Relaxed structures: VPt3

Films of VPt3 were cut with (001) or (100) faces. Each has the bulk's composition, and bare surfaces. Indices refer to the conventional cell of the ordered crystal (P21/m). On the hexagonal axes of the simpler crystal in which V and Pt aren't told apart, (001) is of the type {0001}. The in-plane lattice was held at the bulk's, and all atoms relaxed.

VPt3 (P21/m), relaxed in r2SCAN:
{"group": "P2_1/m", "cell": {"a": 4.784, "b": 5.465, "c": 9.103, "beta": 100.54}, "sites": [["Pt", "2e", 0.1054, 0.75, 0.3753], ["Pt", "2e", 0.2862, 0.75, 0.8707], ["Pt", "4f", 0.211, 0.0011, 0.1225], ["Pt", "4f", 0.3793, 0.5012, 0.6255], ["V", "2e", 0.1235, 0.25, 0.3779], ["V", "2e", 0.2832, 0.25, 0.8711]]}

VPt3 (P21/m), relaxed in PBEsol:
{"group": "P2_1/m", "cell": {"a": 4.762, "b": 5.436, "c": 9.045, "beta": 100.53}, "sites": [["Pt", "2e", 0.1071, 0.75, 0.3757], ["Pt", "2e", 0.2868, 0.75, 0.8711], ["Pt", "4f", 0.2103, 0.0011, 0.1229], ["Pt", "4f", 0.379, 0.5011, 0.6256], ["V", "2e", 0.1232, 0.25, 0.3776], ["V", "2e", 0.2841, 0.25, 0.8714]]}

VPt3 (P21/m), relaxed in r2SCAN+rVV10:
{"group": "P2_1/m", "cell": {"a": 4.767, "b": 5.446, "c": 9.071, "beta": 100.53}, "sites": [["Pt", "2e", 0.106, 0.75, 0.3754], ["Pt", "2e", 0.2866, 0.75, 0.8709], ["Pt", "4f", 0.2107, 0.0011, 0.1226], ["Pt", "4f", 0.3793, 0.5012, 0.6255], ["V", "2e", 0.1235, 0.25, 0.3778], ["V", "2e", 0.2837, 0.25, 0.8713]]}

The (001) surface of VPt3 (P21/m), 8.9 Å film, spin-polarized, relaxed in r2SCAN (doubtful):
16
Lattice="4.7837 0 0 0 5.4645 0 0 0 19.7089" pbc="T T F"
Pt 4.066 2.757 6.51
Pt 1.601 4.098 6.459
Pt 4.066 5.439 6.51
V 1.59 1.366 6.648
Pt 2.433 2.736 8.737
V 0.054 4.098 8.665
Pt 2.433 5.461 8.737
Pt 0.095 1.366 8.79
Pt 1.565 4.098 10.919
Pt 4.01 0.004 10.971
V 1.605 1.366 11.044
Pt 4.01 2.729 10.971
V 0.069 4.098 13.061
Pt 2.377 0.025 13.199
Pt 2.377 2.707 13.199
Pt 0.058 1.366 13.25

The (001) surface of VPt3 (P21/m), 8.9 Å film, spin-polarized, relaxed in PBEsol:
16
Lattice="4.7624 0 0 0 5.4365 0 0 0 19.7089" pbc="T T F"
Pt 4.042 2.742 6.546
Pt 1.586 4.077 6.498
Pt 4.042 5.413 6.546
V 1.561 1.359 6.693
Pt 2.417 0 8.747
Pt 2.417 2.718 8.747
V 0.054 4.077 8.68
Pt 0.096 1.359 8.794
Pt 1.556 4.077 10.915
Pt 3.998 0 10.962
V 1.598 1.359 11.029
Pt 3.998 2.719 10.962
V 0.091 4.077 13.016
Pt 2.373 0.023 13.163
Pt 0.066 1.359 13.211
Pt 2.373 2.695 13.163

The (001) surface of VPt3 (P21/m), 8.9 Å film, spin-polarized, relaxed in r2SCAN+rVV10 (doubtful):
16
Lattice="4.7673 0 0 0 5.446 0 0 0 19.7089" pbc="T T F"
Pt 4.049 2.747 6.522
Pt 1.594 4.084 6.471
Pt 4.049 5.422 6.522
V 1.586 1.361 6.651
Pt 2.424 2.726 8.742
V 0.054 4.084 8.672
Pt 2.424 5.443 8.742
Pt 0.093 1.361 8.793
Pt 1.561 4.084 10.916
Pt 3.997 0.003 10.967
V 1.6 1.361 11.037
Pt 3.997 2.72 10.967
V 0.068 4.084 13.058
Pt 2.372 0.024 13.187
Pt 0.059 1.361 13.238
Pt 2.372 2.699 13.187

The (100) surface of VPt3 (P21/m), 9.4 Å film, relaxed in r2SCAN:
32
Lattice="5.4645 0 0 0 9.1028 0 0 0 21.2312" pbc="T T F"
Pt 2.751 6.26 6.639
Pt 5.445 6.26 6.639
Pt 4.098 8.557 6.888
V 1.366 8.581 7.189
Pt 2.747 1.81 7.275
Pt 5.45 1.81 7.275
Pt 4.098 4.103 7.511
V 1.366 4.222 7.708
V 4.098 6.691 8.82
Pt 1.366 6.699 8.882
Pt 2.746 9.05 9.341
Pt 5.451 9.05 9.341
V 4.098 2.317 9.507
Pt 1.366 2.299 9.554
Pt 2.735 4.621 9.957
Pt 5.461 4.621 9.957
Pt 0.003 7.107 11.274
Pt 2.729 7.107 11.274
V 1.366 0.308 11.724
Pt 4.098 0.326 11.677
Pt 0.014 2.678 11.891
Pt 2.719 2.678 11.891
Pt 4.098 5.029 12.349
V 1.366 5.037 12.412
V 4.098 7.506 13.523
Pt 1.366 7.625 13.72
Pt 0.015 0.816 13.956
Pt 2.718 0.816 13.956
V 4.098 3.146 14.043
Pt 1.366 3.171 14.343
Pt 0.019 5.468 14.592
Pt 2.713 5.468 14.592

The (100) surface of VPt3 (P21/m), 9.4 Å film, relaxed in PBEsol:
32
Lattice="5.4365 0 0 0 9.0451 0 0 0 21.2312" pbc="T T F"
Pt 2.737 6.23 6.649
Pt 5.418 6.23 6.649
Pt 4.077 8.515 6.913
V 1.359 8.519 7.178
Pt 2.733 1.808 7.306
Pt 5.422 1.808 7.306
Pt 4.077 4.094 7.545
V 1.359 4.193 7.712
V 4.077 6.643 8.831
Pt 1.359 6.65 8.885
Pt 2.729 8.988 9.338
Pt 5.425 8.988 9.338
V 4.077 2.297 9.535
Pt 1.359 2.284 9.567
Pt 2.719 4.591 9.971
Pt 5.435 4.591 9.971
Pt 0.001 7.063 11.26
Pt 2.717 7.063 11.26
V 1.359 0.312 11.696
Pt 4.077 0.325 11.664
Pt 0.011 2.666 11.893
Pt 2.707 2.666 11.893
Pt 4.077 5.004 12.346
V 1.359 5.011 12.4
V 4.077 7.461 13.519
Pt 1.359 7.56 13.686
Pt 0.015 0.8 13.926
Pt 2.704 0.8 13.926
V 4.077 3.134 14.054
Pt 1.359 3.139 14.318
Pt 0.019 5.424 14.582
Pt 2.7 5.424 14.582

The (100) surface of VPt3 (P21/m), 9.4 Å film, relaxed in r2SCAN+rVV10:
32
Lattice="5.446 0 0 0 9.071 0 0 0 21.2312" pbc="T T F"
Pt 2.741 6.239 6.645
Pt 5.428 6.239 6.645
Pt 4.084 8.53 6.898
V 1.361 8.551 7.187
Pt 2.737 1.807 7.287
Pt 5.432 1.807 7.287
Pt 4.084 4.094 7.53
V 1.361 4.205 7.712
V 4.084 6.667 8.826
Pt 1.361 6.674 8.885
Pt 2.736 9.016 9.341
Pt 5.433 9.016 9.341
V 4.084 2.306 9.519
Pt 1.361 2.289 9.562
Pt 2.726 4.604 9.963
Pt 5.443 4.604 9.963
Pt 0.003 7.083 11.269
Pt 2.72 7.083 11.269
V 1.361 0.31 11.712
Pt 4.084 0.327 11.669
Pt 0.013 2.671 11.891
Pt 2.71 2.671 11.891
Pt 4.084 5.013 12.346
V 1.361 5.02 12.405
V 4.084 7.482 13.519
Pt 1.361 7.593 13.701
Pt 0.014 0.809 13.944
Pt 2.709 0.809 13.944
V 4.084 3.136 14.044
Pt 1.361 3.157 14.333
Pt 0.018 5.448 14.586
Pt 2.705 5.448 14.586
